Relaxed point defects in Ga2SiSe (I-42d)

Each is one defect in a periodic cell, named by the atoms that it adds and removes. Nearby atoms may have rearranged, and its site needn't be the most stable one. Unless it was free, the lattice is the bulk crystal's, which may come from another functional.

One interstitial Ni atom (Ga24NiSe12Si12, charge +2), loosely relaxed in HSE06:
49
Lattice="2.8395 -8.5186 -5.7403 2.8395 8.5186 -5.7403 8.5186 -2.8395 5.7403" pbc="T T T"
Si 5.651 -2.934 -8.561
Se 8.5 -0.016 -8.593
Ga 7.069 -1.536 -7.189
Ga 4.254 1.598 -7.227
Ga 4.229 -4.205 -7.107
Se 5.68 -5.703 -5.702
Si 8.468 -2.86 -5.721
Si 2.839 -2.837 -5.736
Se 5.636 0.008 -5.749
Se 11.355 -0.014 -5.719
Si 8.515 2.822 -5.727
Ga 4.293 4.121 -4.454
Ga 12.873 -4.129 -4.376
Ga 4.116 -7.099 -4.266
Ga 7.22 -4.282 -4.267
Ga 4.11 -1.439 -4.293
Ga 9.784 -1.427 -4.335
Ga 7.245 1.397 -4.32
Si 2.849 -5.647 -2.869
Se 5.677 -2.841 -2.867
Se 5.644 2.839 -2.854
Se 11.366 2.828 -2.865
Si 8.488 -5.705 -2.842
Se 11.342 -2.855 -2.842
Si 8.489 -0.052 -2.85
Si 2.839 -0.04 -2.844
Ga 9.929 1.287 -1.513
Ga 7.041 4.503 -1.519
Ga 9.926 -10.083 -1.402
Ga 7.083 -6.982 -1.402
Ga 4.294 -4.42 -1.437
Ga 9.91 -4.444 -1.414
Ga 1.42 -1.316 -1.417
Ga 7.084 -1.318 -1.398
Ga 4.221 1.245 -1.396
Se 2.884 -2.852 0.007
Se 8.512 -2.87 0.012
Si 11.284 -0.064 0.038
Si 0.051 0.033 -0.012
Si 5.676 -0.013 0.005
Se 8.485 2.8 0.051
Ni 10.525 2.019 0.98
Ga 10.084 -7.104 1.426
Ga 6.948 -4.282 1.434
Ga 10.028 -1.489 1.498
Ga 4.411 -1.41 1.465
Ga 6.899 1.376 1.494
Si 5.72 -2.832 2.864
Se 8.496 -0.026 2.894

One interstitial Ni atom (Ga24NiSe12Si12, charge +1, atomic moments summing to 0.9 μB), loosely relaxed in HSE06:
49
Lattice="2.8395 -8.5186 -5.7403 2.8395 8.5186 -5.7403 8.5186 -2.8395 5.7403" pbc="T T T"
Si 5.707 -2.922 -8.599
Se 8.505 -0.007 -8.609
Ga 7.068 -1.526 -7.187
Ga 4.249 1.58 -7.213
Ga 4.253 -4.159 -7.143
Si 2.855 -8.506 -5.738
Se 5.68 -5.7 -5.715
Si 2.844 -2.848 -5.739
Si 8.459 -2.835 -5.743
Se 5.641 0.016 -5.74
Se 11.353 -0.015 -5.726
Si 2.84 2.776 -5.689
Si 8.512 2.821 -5.728
Se 5.71 5.657 -5.73
Ga 4.114 -7.099 -4.289
Ga 7.23 -4.272 -4.283
Ga 12.908 -4.176 -4.29
Ga 4.104 -1.433 -4.296
Ga 9.787 -1.44 -4.324
Ga 7.26 1.383 -4.304
Ga 4.281 4.18 -4.308
Si 2.845 -5.668 -2.874
Se 5.672 -2.845 -2.864
Si 8.515 -0.056 -2.856
Se 11.356 2.828 -2.873
Si 8.491 -5.695 -2.846
Se 11.335 -2.855 -2.847
Si 2.831 -0.043 -2.84
Se 5.688 2.79 -2.844
Ga 9.928 1.273 -1.48
Ga 7.026 4.486 -1.502
Ga 9.928 -10.088 -1.412
Ga 7.084 -6.975 -1.41
Ga 4.277 -4.423 -1.434
Ga 9.92 -4.439 -1.414
Ga 1.406 -1.314 -1.407
Ga 7.09 -1.305 -1.406
Ga 4.226 1.241 -1.4
Se 8.512 -2.865 0.016
Si 5.673 -0.015 0.006
Se 8.409 2.864 0.011
Ni 10.454 1.951 0.899
Ga 10.085 -7.105 1.431
Ga 6.942 -4.278 1.438
Ga 10.048 -1.474 1.489
Ga 4.408 -1.421 1.451
Ga 6.901 1.399 1.468
Si 5.698 -2.837 2.866
Se 8.495 -0.016 2.884

One interstitial Ni atom (Ga24NiSe12Si12), relaxed in HSE06:
49
Lattice="2.8395 -8.5186 -5.7403 2.8395 8.5186 -5.7403 8.5186 -2.8395 5.7403" pbc="T T T"
Si 5.711 -2.908 -8.647
Ga 4.275 -4.119 -7.175
Ga 7.071 -1.554 -7.216
Ga 4.251 1.62 -7.186
Si 2.854 -2.834 -5.755
Si 8.485 -2.818 -5.755
Se 5.667 0.022 -5.76
Se 5.701 -5.681 -5.739
Si 2.853 2.822 -5.695
Si 8.512 2.829 -5.739
Ga 4.13 -7.084 -4.317
Ga 7.251 -4.253 -4.298
Ga 12.952 -4.213 -4.303
Ga 4.115 -1.405 -4.318
Ga 9.801 -1.427 -4.325
Ga 7.253 1.398 -4.301
Ga 4.232 4.24 -4.321
Se 5.677 -8.512 -2.885
Si 2.854 -5.667 -2.886
Si 8.51 -5.683 -2.86
Se 5.689 -2.817 -2.878
Se 11.361 -2.834 -2.872
Si 2.842 -0.023 -2.853
Si 8.546 -0.019 -2.871
Se 5.703 2.819 -2.856
Ga 4.287 -4.407 -1.455
Ga 9.946 1.292 -1.459
Ga 7.052 4.471 -1.487
Ga 9.946 -10.082 -1.442
Ga 7.091 -6.958 -1.427
Ga 9.946 -4.41 -1.442
Ga 1.419 -1.295 -1.423
Ga 7.117 -1.267 -1.422
Ga 4.261 1.262 -1.431
Se 8.532 -8.52 -0.012
Se 2.882 -2.844 -0.015
Se 8.534 -2.842 -0.002
Si 0.019 0.021 -0.009
Si 5.687 0.004 -0.001
Se 8.412 2.893 -0.001
Ni 10.428 1.952 0.787
Ga 10.098 -7.091 1.418
Ga 6.963 -4.266 1.417
Ga 4.422 -1.414 1.432
Ga 6.932 1.435 1.436
Ga 10.082 -1.436 1.47
Se 8.534 -5.671 2.841
Si 5.7 -2.839 2.851
Se 8.508 0.006 2.872

One interstitial Ni atom (Ga24NiSe12Si12, charge -1, atomic moments summing to 0.4 μB), loosely relaxed in HSE06:
49
Lattice="2.8395 -8.5186 -5.7403 2.8395 8.5186 -5.7403 8.5186 -2.8395 5.7403" pbc="T T T"
Si 5.703 -2.894 -8.647
Ga 4.278 -4.109 -7.176
Ga 7.081 -1.574 -7.204
Ga 4.252 1.617 -7.164
Si 2.855 -2.826 -5.753
Si 8.505 -2.824 -5.756
Se 5.672 0.022 -5.762
Se 5.705 -5.678 -5.739
Si 2.862 2.833 -5.688
Si 8.497 2.815 -5.745
Ga 4.11 -7.089 -4.332
Ga 7.275 -4.257 -4.301
Ga 12.97 -4.203 -4.286
Ga 4.123 -1.396 -4.319
Ga 9.789 -1.422 -4.312
Ga 7.253 1.4 -4.284
Ga 4.225 4.256 -4.306
Se 5.666 -8.515 -2.892
Si 2.836 -5.684 -2.891
Si 8.52 -5.687 -2.855
Se 5.692 -2.826 -2.883
Se 11.357 -2.825 -2.877
Si 8.54 -0.011 -2.864
Se 5.716 2.814 -2.856
Si 2.855 -0.019 -2.849
Ga 9.94 -10.101 -1.46
Ga 4.277 -4.423 -1.467
Ga 7.058 4.471 -1.474
Ga 7.089 -6.961 -1.431
Ga 9.954 -4.4 -1.445
Ga 1.417 -1.289 -1.431
Ga 7.111 -1.26 -1.421
Ga 4.277 1.271 -1.43
Ga 9.954 1.282 -1.448
Se 8.53 -8.53 -0.016
Se 2.878 -2.846 -0.032
Se 8.529 -2.842 0
Si 5.688 0.013 0.004
Se 8.414 2.903 0.004
Ni 10.42 1.95 0.801
Ga 10.097 -7.092 1.415
Ga 6.939 -4.266 1.404
Ga 4.418 -1.414 1.425
Ga 6.946 1.444 1.432
Ga 10.101 -1.433 1.467
Se 8.525 -5.668 2.832
Si 5.678 -2.85 2.844
Se 8.512 0.003 2.871
Si 8.525 -2.827 5.72

One interstitial Ni atom (Ga24NiSe12Si12, charge -2), relaxed in HSE06:
49
Lattice="2.8395 -8.5186 -5.7403 2.8395 8.5186 -5.7403 8.5186 -2.8395 5.7403" pbc="T T T"
Si 5.667 -2.854 -8.632
Se 8.488 0.009 -8.627
Si 5.643 2.843 -8.618
Ga 7.062 -1.558 -7.192
Ga 4.173 1.616 -7.189
Ga 4.302 -4.1 -7.11
Si 8.478 -2.855 -5.779
Se 5.616 -0.002 -5.781
Se 5.668 5.647 -5.768
Se 5.706 -5.669 -5.712
Si 2.856 -2.832 -5.729
Ga 9.749 -1.418 -4.369
Ga 7.216 1.401 -4.404
Ga 4.084 -7.08 -4.325
Ga 7.243 -4.243 -4.254
Ga 12.921 -4.231 -4.305
Ga 4.179 -1.52 -4.251
Ga 4.113 4.238 -4.323
Si 8.438 -0.031 -2.99
Si 8.579 -5.715 -2.923
Se 5.745 -2.83 -2.859
Se 11.319 -2.822 -2.893
Si 2.92 -0.067 -2.86
Se 5.692 2.849 -2.89
Ga 9.921 -10.102 -1.454
Ga 7.112 -6.928 -1.471
Ga 9.953 -4.475 -1.461
Ga 4.299 -4.383 -1.542
Ga 1.424 -1.276 -1.455
Ga 4.22 1.32 -1.464
Ga 7.1 4.471 -1.485
Ga 9.785 1.154 -1.435
Ga 7.654 -0.714 -0.846
Si 5.656 -5.669 -0.056
Se 8.51 -8.512 -0.015
Se 8.559 -2.984 -0.017
Si 5.555 0.026 -0.033
Si 11.297 0.021 0.027
Se 8.524 2.963 -0.047
Ni 9.074 0.306 0.811
Ga 10.067 -7.059 1.443
Ga 6.961 -4.301 1.41
Ga 10.15 -1.644 1.402
Ga 4.36 -1.415 1.378
Ga 6.952 1.348 1.367
Si 5.681 -2.821 2.79
Se 8.512 -5.652 2.866
Se 8.639 -0.032 3.06
Si 8.521 -2.836 5.727

One interstitial Ni atom (Ga24NiSe12Si12, charge +4, atomic moments summing to 1.4 μB), relaxed in HSE06:
49
Lattice="2.8395 -8.5186 -5.7403 2.8395 8.5186 -5.7403 8.5186 -2.8395 5.7403" pbc="T T T"
Si 5.603 -2.933 -8.559
Se 8.504 -0.043 -8.601
Ga 7.096 -1.58 -7.211
Ga 4.318 1.565 -7.2
Ga 4.232 -4.243 -7.113
Se 5.665 -0.03 -5.754
Se 5.683 -5.721 -5.703
Si 2.851 -2.855 -5.737
Si 8.497 -2.881 -5.738
Se 11.359 -0.049 -5.708
Ga 7.272 1.372 -4.371
Ga 4.341 4.194 -4.394
Ga 4.116 -7.128 -4.296
Ga 7.219 -4.281 -4.312
Ga 12.885 -4.139 -4.324
Ga 4.123 -1.452 -4.315
Ga 9.803 -1.467 -4.333
Si 2.858 -5.671 -2.884
Se 5.7 -2.834 -2.876
Si 2.844 -0.054 -2.856
Si 8.515 -0.054 -2.863
Se 5.673 2.79 -2.888
Si 8.474 -5.685 -2.834
Se 11.352 -2.843 -2.817
Ga 4.323 -4.426 -1.504
Ga 9.886 1.351 -1.535
Ga 7.05 4.466 -1.55
Ga 9.905 -10.124 -1.404
Ga 7.13 -7.065 -1.437
Ga 9.927 -4.438 -1.425
Ga 1.421 -1.335 -1.445
Ga 7.113 -1.316 -1.422
Ga 4.202 1.25 -1.423
Si 5.709 -5.69 -0.019
Se 2.901 -2.872 -0.026
Se 8.525 -2.868 0.008
Si 11.265 -0.077 0.015
Si 0.045 -0.012 -0.012
Si 5.661 -0.025 -0.007
Se 8.454 2.812 0.085
Ni 10.536 1.918 0.9
Ga 10.082 -7.116 1.41
Ga 6.993 -4.297 1.401
Ga 4.399 -1.424 1.441
Ga 10.011 -1.486 1.498
Ga 6.908 1.316 1.495
Si 5.72 -2.86 2.836
Se 8.532 -5.693 2.852
Se 8.481 -0.056 2.921

One interstitial Ni atom (Ga24NiSe12Si12, charge +3, atomic moments summing to 0.8 μB), relaxed in HSE06:
49
Lattice="2.8395 -8.5186 -5.7403 2.8395 8.5186 -5.7403 8.5186 -2.8395 5.7403" pbc="T T T"
Se 8.503 -0.014 -8.595
Si 5.601 -2.915 -8.544
Ga 7.095 -1.551 -7.207
Ga 4.302 1.579 -7.19
Ga 4.216 -4.229 -7.107
Se 5.679 -5.705 -5.698
Si 8.476 -2.861 -5.72
Si 2.837 -2.843 -5.727
Se 5.652 -0.015 -5.738
Se 11.356 -0.019 -5.714
Si 8.529 2.819 -5.735
Ga 4.325 4.208 -4.389
Ga 4.115 -7.11 -4.278
Ga 7.219 -4.278 -4.278
Ga 12.893 -4.128 -4.312
Ga 4.113 -1.449 -4.294
Ga 9.796 -1.434 -4.337
Ga 7.251 1.395 -4.338
Si 2.849 -5.655 -2.867
Se 5.685 -2.838 -2.866
Se 5.653 2.815 -2.867
Si 8.496 -5.698 -2.844
Se 11.339 -2.828 -2.812
Si 8.497 -0.053 -2.848
Si 2.838 -0.04 -2.844
Ga 4.311 -4.43 -1.462
Ga 9.878 1.357 -1.526
Ga 7.037 4.502 -1.531
Ga 9.909 -10.098 -1.394
Ga 7.102 -6.988 -1.409
Ga 9.913 -4.436 -1.416
Ga 1.414 -1.318 -1.424
Ga 7.088 -1.32 -1.403
Ga 4.21 1.25 -1.401
Se 8.514 -2.867 0.013
Se 2.893 -2.85 -0.006
Si 11.249 -0.065 0.023
Si 0.039 0.016 -0.002
Si 5.679 -0.006 -0.001
Se 8.469 2.835 0.057
Ni 10.531 1.936 0.924
Ga 10.073 -7.109 1.427
Ga 6.949 -4.278 1.423
Ga 10.006 -1.489 1.506
Ga 4.41 -1.397 1.459
Ga 6.905 1.377 1.486
Se 8.518 -5.679 2.87
Si 5.714 -2.832 2.857
Se 8.477 -0.036 2.903
